Relaxed surfaces of AsIn2Sb (I-42d)

Miller indices refer to the conventional cell with roughly a = 6.3 Å, c = 12.6 Å. A slab's termination, or an adsorbate's site, needn't be the most stable one. Unless it was free, the lattice is the bulk crystal's, which may come from another functional.

A (110) slab (6 As, 12 In and 6 Sb atoms), relaxed in r2SCAN+rVV10:
24
Lattice="7.7058 0 0 -2.5441 7.2737 0 0 0 25.6921" pbc="T T F"
Sb 1.425 7.211 6.908
As -1.235 3.592 7.045
In 4.175 2.595 7.838
In -0.998 6.089 7.757
In -0.027 2.867 9.291
In 2.411 6.37 9.436
As 2.484 3.705 9.514
Sb 7.599 0.074 9.609
As 3.772 0.054 11.639
In 3.714 2.711 11.673
Sb 6.366 3.693 11.684
In -1.28 6.504 11.937
In 2.573 6.504 13.755
In -0.139 2.711 14.02
Sb 2.514 3.693 14.008
As 7.624 0.054 14.053
Sb 3.746 0.074 16.083
As 6.337 3.705 16.179
In -1.442 6.37 16.256
In 3.826 2.867 16.401
In 0.322 2.595 17.854
In 2.855 6.089 17.935
As 2.618 3.592 18.647
Sb -2.428 7.211 18.784

A (102) slab (10 As, 20 In and 10 Sb atoms), relaxed in r2SCAN+rVV10:
40
Lattice="6.3068 0 0 0 17.8064 0 0 0 23.446" pbc="T T F"
Sb 3.266 2.23 6.907
Sb 3.2 15.532 6.891
As 3.301 6.736 7.109
As 3.222 11.136 7.087
In 1.958 4.583 7.703
In 1.804 0.004 7.767
In 2.03 8.912 7.78
In 1.875 13.243 7.842
In 4.681 15.559 9.32
In 4.569 2.118 9.434
In 4.555 11.23 9.382
Sb 6.157 4.454 9.513
In 4.443 6.694 9.509
Sb 6.159 8.921 9.519
As 6.151 13.349 9.498
As 6.149 17.782 9.495
In 1.45 0.078 11.615
As 3.054 2.21 11.652
In 1.606 4.444 11.723
In 1.29 13.347 11.723
Sb 3.058 15.56 11.655
As 3.054 6.678 11.794
In 1.45 8.809 11.831
Sb 3.058 11.134 11.791
In 4.443 2.194 13.937
Sb 6.157 4.434 13.933
As 6.151 13.345 13.948
Sb 6.159 17.773 13.927
In 4.569 6.769 14.012
As 6.149 8.912 13.951
In 4.681 11.135 14.126
In 4.555 15.464 14.064
In 1.875 13.451 15.604
In 1.958 4.304 15.743
In 1.804 8.884 15.679
In 2.03 17.782 15.666
As 3.301 2.151 16.337
As 3.222 15.558 16.359
Sb 3.266 6.658 16.539
Sb 3.2 11.162 16.555

A (101) slab (12 As, 24 In and 12 Sb atoms), relaxed in r2SCAN+rVV10 with the first 26 atoms held:
48
Lattice="6.3068 0 0 0 14.0621 0 0 0 31.2507" pbc="T T F"
As 0 7.011 11.398
As 3.153 14.042 11.398
In 4.73 4.964 11.974
In 1.577 11.995 11.974
Sb 0 2.788 12.807
Sb 3.153 9.819 12.807
In 4.586 0.677 13.512
In 1.433 7.708 13.512
Sb 3.153 5.597 14.216
Sb 0 12.628 14.216
In 1.577 3.421 15.049
In 4.73 10.452 15.049
As 3.153 1.374 15.625
As 0 8.405 15.625
In 4.874 6.294 16.33
In 1.72 13.325 16.33
As 0 4.182 17.035
As 3.153 11.213 17.035
In 4.73 2.136 17.611
In 1.577 9.167 17.611
Sb 3.153 6.991 18.444
Sb 0 14.022 18.444
In 1.433 4.879 19.148
In 4.586 11.911 19.148
Sb 3.153 2.768 19.853
Sb 0 9.799 19.853
Sb 5.725 6.279 7.321
In 0.828 9.465 7.493
Sb 0.169 1.379 8.247
Sb 3.672 8.097 8.303
In 5.037 3.8 8.486
In 1.582 6.375 9.351
In 5.155 13.478 9.777
As 0.145 11.184 9.859
As 3.001 4.209 10.056
In 1.629 2.02 10.62
In 4.878 9.143 10.676
In 1.599 0.561 20.716
In 4.655 7.691 20.725
As 6.17 5.6 21.2
As 3.314 12.643 21.411
In 2.15 10.284 21.602
In 4.878 3.423 21.992
In 1.958 6.037 22.712
As 0.575 1.809 22.894
As 3.297 8.306 22.927
In 4.349 0.441 23.639
Sb 2.515 3.482 23.876

A (001) slab (4 As, 8 In and 4 Sb atoms), relaxed in r2SCAN+rVV10:
16
Lattice="6.3068 0 0 0 6.3068 0 0 0 26.9085" pbc="T T F"
Sb 2.878 0.26 8.541
In 4.85 4.741 8.467
As 0.229 2.906 8.686
In 4.722 1.679 10.288
In 1.603 4.599 10.286
As 3.182 3.169 11.879
Sb 6.302 6.287 11.887
In 1.717 1.587 13.421
In 4.59 4.74 13.488
As 3.125 0.016 15.029
Sb 0.005 3.133 15.021
In 4.704 1.446 16.623
In 1.585 4.832 16.621
As 6.078 6.059 18.222
In 1.457 1.587 18.442
Sb 3.429 3.413 18.367
